Relaxed structures from a DFT study of an O vacancy holding one H in amorphous InGaZnO4 of low density (5.24 g/cm³)

They can include metastable forms and reference structures, such as a clean host or a free molecule. Learned potentials proposed many of the starting structures, and made any amorphous part.

A periodic cell (24 Ga, 1 H, 24 In, 95 O and 24 Zn atoms, charge +1), relaxed in r2SCAN:
168
Lattice="13.4749 0 0 0 13.4749 0 0 0 13.4749" pbc="T T T"
O 9.219 12.307 0.106
O 8.284 3.622 0.165
In 6.964 5.431 0.326
O 2.895 5.412 0.423
O 5.465 7.275 0.405
O 10.741 1.298 0.461
Zn 12.107 5.772 0.542
O 13.347 0.17 0.634
O 1.387 8.79 0.707
O 11.665 3.902 1.01
Zn 10.434 8.65 1.039
O 2.778 0.487 1.085
In 1.473 6.807 1.16
O 10.779 6.811 1.38
In 9.715 2.884 1.505
O 8.812 9.509 1.609
O 1.488 3.608 1.781
Zn 8.689 13.031 1.762
Ga 1.178 13.135 1.778
Zn 11.835 0.622 1.875
Zn 0.591 9.822 2.035
O 7.727 5.968 2.13
Zn 4.827 7.094 2.142
O 5.144 5.107 2.233
O 12.028 9.283 2.176
O 1.626 11.428 2.176
O 13.309 6.098 2.31
O 7.231 11.778 2.35
In 13.133 3.858 2.631
Zn 9.532 5.904 2.634
O 8.977 1.184 2.69
In 3.247 4.409 2.65
O 2.925 6.945 2.688
Ga 3.323 0.925 2.865
Ga 8.402 10.497 3.069
O 12.556 12.728 3.097
O 12.148 2.02 3.285
O 9.712 3.974 3.301
In 12.01 7.44 3.306
O 9.751 11.795 3.288
In 11.65 10.922 3.409
O 1.648 0.325 3.49
O 3.707 2.569 3.477
O 4.861 0.176 3.579
In 6.591 5.235 3.718
Ga 6.168 12.389 3.693
Zn 8.262 2.489 4.029
O 0.498 9.879 4.048
O 6.609 3.233 4.139
O 10.153 7.038 4.083
O 5.214 7.312 4.195
In 1.546 11.734 4.271
O 5.523 10.78 4.396
Ga 3.325 6.966 4.484
Zn 9.359 13.402 4.478
Zn 5.231 2.008 4.568
O 13.05 4.261 4.679
O 3.012 5.156 4.741
O 8.215 9.656 4.745
In 12.659 0.539 4.807
In 11.047 3.314 4.891
O 7.411 13.196 4.878
O 12.98 7.341 5.249
O 11.4 10.006 5.226
O 7.759 5.878 5.312
In 6.281 8.805 5.282
O 9.523 1.922 5.36
Ga 0.684 8.775 5.513
O 2.359 7.963 5.602
Ga 9.533 6.362 5.744
O 2.909 11.902 5.811
O 0.204 12.442 5.786
O 10.892 13.09 5.795
Ga 12.686 5.647 5.938
Ga 9.725 9.543 5.909
Ga 4.551 11.178 5.9
O 10.891 5.13 6.016
O 12.267 2.011 6.24
O 5.532 1.439 6.437
Zn 0.376 3.056 6.42
Ga 3.181 4.42 6.413
Ga 6.774 0.085 6.567
O 4.652 9.476 6.589
O 2.307 2.771 6.683
O 5.006 4.329 6.651
O 9.698 7.933 6.715
In 11.925 11.454 6.745
O 1.089 9.863 6.976
O 5.724 12.087 7.017
In 6.733 5.566 7.144
O 6.777 7.822 7.142
In 10.114 1.109 7.174
O 0.067 4.776 7.283
Zn 2.791 8.944 7.267
O 10.028 10.693 7.361
In 1.565 12.014 7.503
Ga 5.599 2.828 7.638
O 8.163 0.328 7.72
O 7.276 3.49 7.798
O 2.677 5.435 7.895
O 8.768 5.767 7.903
Zn 8.541 7.666 8.253
Zn 5.469 8.651 8.278
Ga 2.636 2.015 8.396
O 10.161 2.913 8.433
O 13.088 11.843 8.44
O 2.119 0.267 8.74
Ga 8.778 4.1 8.688
Ga 1.121 4.868 8.803
O 3.605 8.232 8.835
O 3.464 11.391 8.796
Ga 5.29 11.719 8.769
O 4.361 2.527 9.011
O 5.966 5.887 9.101
O 10.322 0.271 9.178
Zn 10.017 10.262 9.18
In 3.968 6.248 9.314
O 1.538 3.136 9.383
O 6.013 10.127 9.391
Ga 8.329 13.216 9.491
Zn 12.205 13.034 9.582
O 12.638 1.43 9.711
O 6.36 12.892 9.67
Ga 10.941 2.022 9.828
O 8.739 8.781 9.814
O 0.333 5.994 9.921
H 11.503 10.116 9.876
O 8.79 11.506 10.075
O 8.351 4.329 10.448
Ga 7.529 10.208 10.37
In 2.682 12.357 10.477
Zn 0.649 2.043 10.691
Zn 6.971 5.712 10.74
Zn 3.508 8.999 10.666
O 3.287 5.101 10.887
Zn 5.808 0.478 11.106
O 8.315 0.667 11.149
In 4.52 3.426 11.109
O 4.965 7.8 11.127
Ga 0.639 6.882 11.407
O 2.469 10.438 11.378
O 6.109 2.24 11.572
O 10.415 2.32 11.552
O 13.291 8.538 11.621
O 11.792 12.581 11.552
O 1.375 0.082 11.722
In 8.139 2.754 11.741
Zn 9.024 8.123 11.717
In 11.901 10.092 11.661
O 4.073 13.336 11.703
O 2.284 7.69 11.852
O 7.396 9.79 12.143
In 10.042 0.138 12.245
O 5.714 4.957 12.181
O 7.786 6.802 12.188
O 0.118 2.836 12.317
O 3.021 2.589 12.357
Ga 1.301 9.433 12.439
In 4.044 6.412 12.457
Zn 6.308 8.261 12.468
Ga 13.383 12.72 12.54
O 10.261 9.277 12.631
Ga 2.908 0.818 12.756
O 0.018 10.901 12.792
Zn 11.841 2.685 12.911
O 0.272 5.868 12.981
In 1.58 3.966 13.134
Zn 8.615 10.538 13.433

A periodic cell (24 Ga, 1 H, 24 In, 95 O and 24 Zn atoms, charge +1), relaxed in HSE06:
168
Lattice="13.4749 0 0 0 13.4749 0 0 0 13.4749" pbc="T T T"
O 8.315 3.611 0.146
O 9.187 12.33 0.086
In 7.027 5.445 0.277
O 2.9 5.422 0.418
O 5.492 7.24 0.418
O 10.771 1.3 0.46
Zn 12.111 5.774 0.539
O 13.375 0.104 0.65
O 1.345 8.766 0.697
O 11.67 3.904 1.01
Zn 10.447 8.657 1.037
O 2.807 0.477 1.08
In 1.478 6.793 1.164
O 10.777 6.814 1.365
In 9.726 2.863 1.493
O 8.822 9.521 1.599
O 1.488 3.651 1.81
Zn 8.655 13.023 1.754
Ga 1.235 13.099 1.763
Zn 11.889 0.628 1.871
O 7.727 5.9 2.111
Zn 0.629 9.791 2.073
Zn 4.814 7.092 2.151
O 12.026 9.281 2.205
O 1.652 11.403 2.202
O 5.091 5.123 2.326
O 13.302 6.11 2.303
O 7.215 11.765 2.364
In 13.118 3.867 2.628
Zn 9.539 5.888 2.61
O 8.972 1.178 2.669
In 3.231 4.395 2.719
O 2.903 6.997 2.691
Ga 3.338 0.911 2.866
Ga 8.398 10.49 3.063
O 12.54 12.72 3.128
O 12.169 2.022 3.283
O 9.734 3.951 3.28
In 12.008 7.435 3.301
O 9.74 11.788 3.282
In 11.635 10.925 3.402
O 1.673 0.297 3.472
O 3.696 2.551 3.493
O 4.88 0.179 3.564
In 6.604 5.203 3.708
Ga 6.165 12.381 3.709
Zn 8.282 2.483 4.01
O 6.622 3.215 4.125
O 10.159 7.013 4.064
O 0.512 9.88 4.07
O 5.189 7.372 4.201
In 1.525 11.742 4.286
O 5.505 10.797 4.43
Ga 3.319 6.995 4.479
Zn 9.348 13.389 4.476
Zn 5.243 2 4.561
O 13.022 4.286 4.657
O 8.202 9.655 4.736
In 12.626 0.536 4.814
O 2.996 5.184 4.756
In 11.049 3.316 4.889
O 7.404 13.187 4.895
O 12.966 7.355 5.243
O 11.383 10.038 5.219
O 7.75 5.852 5.303
In 6.254 8.833 5.283
O 9.533 1.928 5.357
Ga 0.683 8.777 5.532
O 2.345 7.953 5.623
Ga 9.522 6.358 5.719
O 2.881 11.898 5.826
O 0.186 12.454 5.787
O 10.872 13.106 5.812
Ga 12.663 5.662 5.922
Ga 9.718 9.547 5.896
Ga 4.527 11.192 5.931
O 10.876 5.129 6.005
O 12.277 2.025 6.213
O 5.541 1.455 6.44
Zn 0.375 3.075 6.408
Ga 3.175 4.44 6.42
Ga 6.761 0.089 6.578
O 4.641 9.492 6.607
O 2.307 2.792 6.686
O 4.996 4.353 6.668
O 9.695 7.929 6.681
In 11.904 11.471 6.739
O 1.085 9.863 6.997
O 5.697 12.112 7.037
In 6.73 5.579 7.137
O 6.776 7.835 7.11
In 10.074 1.116 7.174
O 0.064 4.801 7.256
Zn 2.785 8.934 7.285
O 10.031 10.681 7.351
In 1.539 12.027 7.506
Ga 5.583 2.842 7.638
O 8.145 0.332 7.734
O 7.247 3.518 7.814
O 2.671 5.453 7.9
O 8.757 5.771 7.897
Zn 8.542 7.674 8.221
Zn 5.473 8.642 8.278
Ga 2.63 2.011 8.391
O 10.133 2.912 8.426
O 13.062 11.864 8.421
O 2.118 0.262 8.729
Ga 8.765 4.11 8.681
Ga 1.107 4.885 8.777
O 3.615 8.209 8.847
O 3.478 11.407 8.829
Ga 5.3 11.716 8.79
O 4.35 2.533 9.01
O 5.974 5.964 9.082
O 10.319 0.285 9.158
Zn 10.017 10.264 9.17
In 3.973 6.23 9.311
O 1.533 3.155 9.351
O 6.038 10.122 9.376
Ga 8.332 13.216 9.503
Zn 12.209 13.064 9.585
O 12.621 1.468 9.692
O 6.376 12.875 9.701
Ga 10.917 2.027 9.817
O 8.754 8.78 9.797
O 0.316 5.951 9.943
H 11.535 10.146 9.87
O 8.795 11.504 10.065
O 8.342 4.322 10.441
Ga 7.543 10.204 10.361
In 2.689 12.335 10.499
Zn 0.59 2.155 10.665
Zn 6.966 5.709 10.725
Zn 3.498 8.97 10.679
O 3.34 5.09 10.887
Zn 5.811 0.454 11.138
O 8.354 0.68 11.149
In 4.534 3.407 11.131
O 4.966 7.798 11.165
Ga 0.648 6.851 11.414
O 2.469 10.418 11.393
O 10.426 2.338 11.546
O 6.125 2.229 11.557
O 13.298 8.505 11.602
In 11.912 10.037 11.634
O 11.799 12.635 11.551
O 1.398 0.031 11.745
In 8.145 2.752 11.732
Zn 9.033 8.127 11.693
O 4.075 13.323 11.712
O 2.284 7.665 11.853
O 7.42 9.774 12.129
O 5.739 4.943 12.185
O 7.802 6.8 12.177
In 10.061 0.152 12.26
O 3.037 2.584 12.377
O 0.15 2.82 12.359
Ga 1.293 9.41 12.433
In 4.066 6.396 12.465
Zn 6.312 8.261 12.489
Ga 13.385 12.699 12.533
O 10.279 9.267 12.621
Ga 2.903 0.808 12.749
O 13.469 10.876 12.739
Zn 11.844 2.711 12.898
O 0.284 5.848 12.987
In 1.606 3.955 13.17
Zn 8.628 10.545 13.421

A periodic cell (24 Ga, 24 In, 96 O and 24 Zn atoms), relaxed in r2SCAN:
168
Lattice="13.4749 0 0 0 13.4749 0 0 0 13.4749" pbc="T T T"
O 9.226 12.303 0.119
O 8.32 3.639 0.172
In 7.084 5.468 0.22
O 2.966 5.31 0.384
Zn 12.194 5.691 0.441
O 5.547 7.225 0.428
O 10.829 1.25 0.523
O 1.199 8.778 0.723
O 13.333 0.046 0.79
Zn 10.662 8.811 0.874
O 2.889 0.458 1.029
O 11.712 3.876 0.999
In 1.555 6.791 1.035
O 10.927 6.913 1.158
In 9.728 2.857 1.544
O 8.958 9.514 1.458
O 1.543 3.532 1.74
Zn 8.619 13.038 1.713
Ga 1.337 13.124 1.744
Zn 11.824 0.52 2.033
O 7.774 6.048 2.041
Zn 0.476 9.905 2.025
O 13.397 6.008 2.177
Zn 5.121 6.955 2.255
O 12.03 9.357 2.315
O 1.597 11.408 2.258
O 5.328 4.984 2.382
Zn 9.621 6.052 2.36
O 8.965 1.155 2.545
O 3.003 6.82 2.546
In 13.183 3.739 2.603
In 3.325 4.438 2.594
O 7.465 11.714 2.552
Ga 3.46 0.909 2.825
Ga 8.441 10.178 3.048
In 12.095 7.354 3.091
O 9.679 4.174 3.163
O 12.056 1.985 3.337
O 1.785 0.317 3.447
O 12.397 12.629 3.404
O 5.013 0.181 3.538
O 3.751 2.571 3.45
In 7.105 4.748 3.542
Ga 6.271 12.358 3.781
O 10.204 7.154 3.87
In 11.842 10.716 3.985
O 6.844 2.838 4.086
O 5.053 7.473 4.151
O 0.436 9.96 4.178
O 9.774 10.913 4.178
Zn 8.225 1.569 4.257
In 1.451 11.855 4.346
Ga 3.257 7.013 4.359
O 8.018 9.143 4.513
O 5.535 10.827 4.478
Zn 5.217 2.077 4.6
O 12.999 4.233 4.615
O 2.921 5.206 4.663
In 10.93 3.363 4.774
O 7.479 13.199 5.048
In 12.336 0.406 5.084
O 12.969 7.271 5.055
O 7.793 5.814 5.221
In 6.16 8.768 5.293
O 9.479 2.16 5.537
Ga 9.531 6.45 5.467
O 2.331 8.037 5.504
Ga 0.596 8.665 5.501
Ga 9.615 9.545 5.723
Zn 9.145 12.234 5.691
Ga 12.615 5.639 5.826
O 2.92 11.985 5.805
O 10.824 5.199 5.889
O 11.587 9.987 5.945
Ga 4.538 11.206 5.959
O 0.257 12.478 6.056
O 10.793 13.032 6.225
O 12.231 2.065 6.281
Zn 0.35 3.1 6.332
Ga 3.208 4.521 6.316
O 5.449 1.506 6.491
O 5.041 4.381 6.522
O 9.68 7.926 6.555
O 4.553 9.509 6.636
Ga 6.678 0.172 6.71
O 2.304 2.901 6.659
O 8.89 10.728 6.945
In 6.783 5.617 7.089
O 0.858 9.498 7.12
O 5.663 12.152 7.081
O 0.025 4.846 7.186
O 6.698 7.822 7.153
In 10.103 1.262 7.261
Zn 2.722 8.87 7.277
In 12.774 10.827 7.483
In 1.882 12.679 7.505
Ga 5.626 2.963 7.618
O 7.329 3.522 7.74
O 8.134 0.402 7.767
O 2.69 5.527 7.804
O 8.704 5.835 8.051
Zn 8.57 7.751 8.135
Zn 5.438 8.726 8.296
Ga 2.684 2.39 8.435
O 10.204 2.995 8.556
Zn 9.726 10.629 8.639
Ga 8.777 4.141 8.727
Ga 1.073 5.043 8.674
O 3.416 11.623 8.765
O 2.271 0.683 8.871
O 3.577 8.255 8.879
Ga 5.237 11.826 8.858
O 0.437 12.004 8.943
O 4.409 2.83 9.018
O 5.925 5.815 9.059
O 10.273 0.309 9.271
In 3.958 6.249 9.294
O 11.544 10.726 9.264
O 1.458 3.375 9.388
O 5.914 10.203 9.451
O 12.643 1.347 9.643
Zn 12.194 12.912 9.588
Ga 8.283 13.322 9.558
O 0.426 6.307 9.719
O 8.733 8.873 9.685
O 6.308 13.061 9.652
Ga 10.972 1.998 9.895
O 8.694 11.577 10.01
Ga 7.521 10.212 10.304
O 8.284 4.279 10.48
In 2.362 12.253 10.454
Zn 0.634 2.064 10.566
Zn 6.997 5.759 10.652
Zn 3.517 8.977 10.74
O 3.303 5.151 10.911
Zn 5.636 0.481 11.149
In 4.564 3.486 11.135
O 4.995 7.815 11.162
O 8.293 0.679 11.252
Ga 0.675 6.926 11.342
In 11.937 10.187 11.306
O 2.452 10.389 11.42
O 13.29 8.581 11.486
O 10.448 2.309 11.614
Zn 9.083 8.189 11.555
O 11.764 12.599 11.588
O 3.948 13.205 11.614
O 6.05 2.201 11.683
O 1.292 0.064 11.793
In 8.092 2.73 11.786
O 2.285 7.688 11.984
O 5.778 4.983 12.139
O 7.862 6.847 12.086
O 7.431 9.788 12.087
In 10.056 0.173 12.29
O 3.024 2.545 12.264
O 0.137 2.787 12.256
O 10.365 9.362 12.425
In 4.104 6.41 12.482
Zn 6.369 8.256 12.483
Ga 1.224 9.44 12.455
Ga 13.312 12.712 12.624
Ga 2.891 0.775 12.67
O 13.434 10.888 12.709
O 0.333 5.822 12.847
Zn 11.9 2.609 12.959
In 1.608 3.909 13.088
Zn 8.713 10.535 13.297

A periodic cell (24 Ga, 1 H, 24 In, 95 O and 24 Zn atoms, net moment 1 μB), relaxed in r2SCAN:
168
Lattice="13.4749 0 0 0 13.4749 0 0 0 13.4749" pbc="T T T"
O 8.301 3.594 0.145
In 7.07 5.454 0.221
O 9.316 12.243 0.163
O 2.996 5.312 0.429
O 5.551 7.255 0.399
O 10.791 1.281 0.486
Zn 12.197 5.696 0.463
O 13.258 0.063 0.769
O 1.28 8.786 0.779
Zn 10.544 8.752 0.912
O 11.699 3.875 1.002
O 2.773 0.534 1.054
In 1.566 6.789 1.075
O 10.9 6.872 1.196
O 8.791 9.419 1.417
In 9.697 2.842 1.539
O 1.554 3.553 1.806
Ga 1.23 13.162 1.773
Zn 8.863 12.866 1.904
Zn 11.751 0.558 2.02
O 7.77 6.02 2.037
Zn 0.478 9.915 2.021
O 13.385 6.035 2.204
Zn 5.127 6.996 2.231
O 11.989 9.337 2.223
O 1.592 11.444 2.224
O 5.317 5.027 2.403
Zn 9.609 6.018 2.398
O 7.287 11.728 2.394
O 9.165 1.088 2.617
In 13.169 3.77 2.606
O 3.025 6.861 2.57
In 3.329 4.479 2.652
Ga 3.358 0.964 2.843
Ga 8.369 10.274 2.937
In 12.056 7.378 3.111
O 9.665 4.148 3.165
O 12.07 2.008 3.338
O 12.51 12.67 3.329
O 4.889 0.174 3.544
O 1.697 0.355 3.478
O 3.718 2.602 3.496
In 7.086 4.737 3.54
O 9.719 11.49 3.475
In 11.696 10.807 3.718
Ga 6.186 12.385 3.68
O 6.821 2.781 3.902
O 10.175 7.128 3.91
O 5.1 7.551 4.128
O 0.354 9.993 4.107
Zn 8.246 1.595 4.212
In 1.408 11.851 4.312
Ga 3.302 7.087 4.376
O 5.555 10.829 4.455
Zn 5.228 2.043 4.566
O 13.005 4.244 4.625
O 8.152 9.392 4.555
O 2.944 5.284 4.695
In 10.917 3.379 4.774
In 12.403 0.472 4.992
O 7.421 13.228 4.953
O 12.97 7.295 5.054
O 7.781 5.81 5.205
Zn 9.17 12.267 5.247
In 6.234 8.818 5.277
Ga 0.589 8.717 5.428
Ga 9.522 6.423 5.524
O 2.333 8.126 5.483
O 9.373 2.296 5.568
O 11.397 9.999 5.596
Ga 12.633 5.661 5.822
O 2.884 11.917 5.778
O 10.849 5.203 5.907
Ga 9.59 9.529 5.86
Ga 4.534 11.199 5.916
O 0.237 12.517 6.038
O 10.739 13.101 5.964
O 12.202 2.082 6.265
Zn 0.329 3.123 6.337
Ga 3.209 4.54 6.325
O 5.49 1.484 6.448
O 5.04 4.353 6.5
O 2.285 2.928 6.646
O 9.652 7.908 6.626
O 4.566 9.513 6.615
Ga 6.705 0.128 6.66
O 8.98 10.992 6.78
O 0.774 9.628 7.019
In 6.764 5.597 7.068
O 6.72 7.814 7.102
O 5.625 12.16 7.069
In 10.104 1.255 7.151
O 0.046 4.879 7.189
In 12.616 10.956 7.239
Zn 2.682 8.955 7.266
In 1.874 12.573 7.499
Ga 5.598 2.923 7.597
O 8.117 0.362 7.814
O 7.283 3.501 7.754
O 2.726 5.572 7.805
O 8.738 5.75 7.94
Zn 8.595 7.646 8.215
Zn 9.953 11.761 8.239
Zn 5.438 8.695 8.256
Ga 2.663 2.34 8.399
O 10.108 2.863 8.563
Ga 8.748 4.092 8.705
Ga 1.115 5.081 8.661
O 2.289 0.621 8.797
O 3.377 11.519 8.784
Ga 5.196 11.727 8.825
O 3.548 8.295 8.855
O 10.59 0.103 8.964
O 4.386 2.787 8.995
O 5.945 5.853 9.044
O 0.436 11.931 8.979
In 3.979 6.301 9.318
O 6.022 10.171 9.349
O 1.512 3.407 9.36
O 12.717 1.52 9.611
Zn 12.495 13.076 9.596
Ga 7.971 13.267 9.588
H 11.507 10.363 9.727
O 6.128 13.029 9.703
Ga 10.974 1.897 9.838
O 0.438 6.28 9.763
O 8.649 8.618 9.798
O 8.721 11.589 9.786
Ga 7.67 10.129 10.17
O 8.298 4.296 10.463
In 2.313 12.207 10.464
Zn 0.599 2.313 10.615
Zn 6.984 5.754 10.662
Zn 3.477 8.954 10.745
O 3.311 5.158 10.902
O 8.382 0.666 11.144
In 4.55 3.48 11.105
O 4.977 7.794 11.122
Zn 5.45 0.5 11.184
Ga 0.713 6.861 11.398
In 11.911 10.019 11.392
O 2.399 10.349 11.437
O 10.458 2.256 11.549
O 11.8 12.726 11.51
O 6.08 2.187 11.559
Zn 9.079 8.101 11.628
In 8.119 2.715 11.738
O 13.279 8.455 11.667
O 3.858 13.155 11.678
O 1.247 0.005 11.806
O 2.31 7.655 12.019
O 7.418 9.842 11.994
O 5.761 4.949 12.141
O 7.817 6.8 12.135
O 3.012 2.527 12.245
In 10.066 0.127 12.308
O 0.158 2.773 12.365
Zn 6.369 8.293 12.426
In 4.113 6.402 12.495
O 10.308 9.28 12.508
Ga 1.207 9.414 12.513
Ga 13.263 12.675 12.632
Ga 2.781 0.764 12.687
O 13.358 10.844 12.755
Zn 11.87 2.613 12.944
O 0.366 5.767 12.904
In 1.648 3.893 13.172
Zn 8.653 10.527 13.274

A periodic cell (24 Ga, 1 H, 24 In, 95 O and 24 Zn atoms, net moment 1 μB), relaxed in HSE06:
168
Lattice="13.4749 0 0 0 13.4749 0 0 0 13.4749" pbc="T T T"
O 8.338 3.592 0.117
O 9.26 12.274 0.13
In 7.116 5.456 0.187
O 2.981 5.318 0.428
O 5.563 7.234 0.395
O 10.829 1.262 0.504
Zn 12.182 5.693 0.455
O 1.258 8.762 0.772
O 13.308 13.454 0.782
Zn 10.541 8.745 0.919
O 11.727 3.86 0.969
O 2.802 0.505 1.052
In 1.542 6.771 1.07
O 10.883 6.863 1.194
O 8.798 9.44 1.417
In 9.713 2.829 1.518
O 1.529 3.581 1.82
Ga 1.294 13.096 1.767
Zn 8.792 12.899 1.862
Zn 11.849 0.554 2.013
O 7.772 5.909 2.032
Zn 0.518 9.872 2.07
O 13.362 6.039 2.197
Zn 5.051 7.023 2.205
O 11.995 9.327 2.248
O 1.639 11.398 2.268
Zn 9.611 5.965 2.41
O 7.273 11.725 2.41
O 5.231 5.071 2.469
O 9.042 1.13 2.555
In 13.135 3.771 2.598
O 2.979 6.893 2.571
In 3.28 4.473 2.688
Ga 3.369 0.953 2.837
Ga 8.375 10.289 2.937
O 9.816 4.115 3.13
In 12.034 7.368 3.099
O 12.105 1.981 3.344
O 12.53 12.646 3.37
O 4.904 0.187 3.535
O 1.726 0.318 3.465
O 3.708 2.594 3.482
O 9.726 11.49 3.476
In 6.961 4.797 3.577
In 11.694 10.798 3.725
Ga 6.185 12.39 3.698
O 10.165 7.113 3.896
O 6.798 2.848 3.957
O 5.079 7.597 4.111
O 0.357 9.993 4.135
Zn 8.228 1.653 4.194
In 1.401 11.851 4.338
Ga 3.295 7.105 4.367
O 8.138 9.4 4.545
O 5.544 10.851 4.483
Zn 5.218 2.036 4.561
O 13.002 4.252 4.609
O 2.945 5.305 4.702
In 10.944 3.365 4.779
In 12.39 0.451 5.015
O 12.954 7.294 5.033
O 7.41 13.248 4.959
O 7.774 5.81 5.208
Zn 9.164 12.28 5.233
In 6.219 8.841 5.268
Ga 0.578 8.699 5.434
O 9.395 2.288 5.547
Ga 9.519 6.422 5.506
O 2.319 8.112 5.488
O 11.388 10.019 5.604
Ga 12.617 5.666 5.803
Ga 9.583 9.538 5.847
O 2.866 11.912 5.81
O 10.841 5.201 5.894
Ga 4.52 11.21 5.942
O 10.719 13.122 5.979
O 0.24 12.515 6.06
O 12.218 2.082 6.246
Zn 0.337 3.143 6.314
Ga 3.21 4.576 6.335
O 5.494 1.508 6.458
O 5.038 4.401 6.524
O 2.297 2.965 6.641
O 9.654 7.912 6.597
O 4.556 9.52 6.62
Ga 6.697 0.142 6.663
O 8.968 10.996 6.757
O 0.752 9.572 7.041
In 10.082 1.269 7.149
In 6.777 5.624 7.078
O 6.72 7.831 7.072
O 5.606 12.187 7.085
O 0.045 4.901 7.162
In 12.651 10.937 7.25
Zn 2.679 8.919 7.272
In 1.879 12.604 7.522
Ga 5.595 2.952 7.593
O 8.104 0.375 7.82
O 7.275 3.535 7.757
O 2.716 5.605 7.81
O 8.742 5.76 7.953
Zn 8.623 7.659 8.198
Zn 5.443 8.696 8.25
Zn 9.93 11.79 8.204
Ga 2.674 2.372 8.389
O 10.094 2.861 8.564
Ga 1.098 5.108 8.637
Ga 8.748 4.101 8.703
O 2.293 0.662 8.77
O 3.388 11.556 8.814
Ga 5.207 11.737 8.841
O 10.588 0.116 8.95
O 3.561 8.269 8.859
O 4.391 2.823 8.997
O 5.959 5.92 9.035
O 0.451 11.94 8.98
O 1.514 3.442 9.332
In 3.989 6.279 9.32
O 6.036 10.176 9.336
O 12.703 1.538 9.601
Zn 12.506 13.09 9.601
Ga 7.979 13.274 9.593
H 11.531 10.349 9.73
O 6.147 13.018 9.733
Ga 10.958 1.886 9.833
O 0.394 6.249 9.777
O 8.669 8.634 9.78
O 8.722 11.595 9.767
Ga 7.681 10.135 10.157
O 8.287 4.279 10.458
In 2.331 12.168 10.499
Zn 0.56 2.392 10.574
Zn 6.98 5.743 10.66
Zn 3.461 8.912 10.751
O 3.353 5.141 10.902
O 8.412 0.682 11.136
In 4.561 3.458 11.131
O 4.97 7.775 11.145
Zn 5.479 0.465 11.232
Ga 0.708 6.832 11.401
In 11.914 9.963 11.379
O 10.473 2.251 11.549
O 2.4 10.319 11.453
O 11.808 12.769 11.517
O 6.085 2.171 11.575
Zn 9.082 8.107 11.605
In 8.117 2.709 11.734
O 13.276 8.422 11.667
O 3.869 13.141 11.696
O 1.275 13.424 11.827
O 2.303 7.625 12.009
O 7.433 9.829 11.976
O 7.827 6.8 12.126
O 5.776 4.933 12.154
In 10.081 0.142 12.319
O 3.036 2.522 12.286
O 0.192 2.755 12.358
Zn 6.366 8.29 12.422
In 4.121 6.38 12.501
O 10.317 9.268 12.508
Ga 1.194 9.389 12.511
Ga 13.269 12.646 12.622
Ga 2.787 0.753 12.686
O 13.343 10.817 12.708
Zn 11.889 2.607 12.924
O 0.365 5.746 12.905
In 1.655 3.878 13.193
Zn 8.658 10.528 13.267
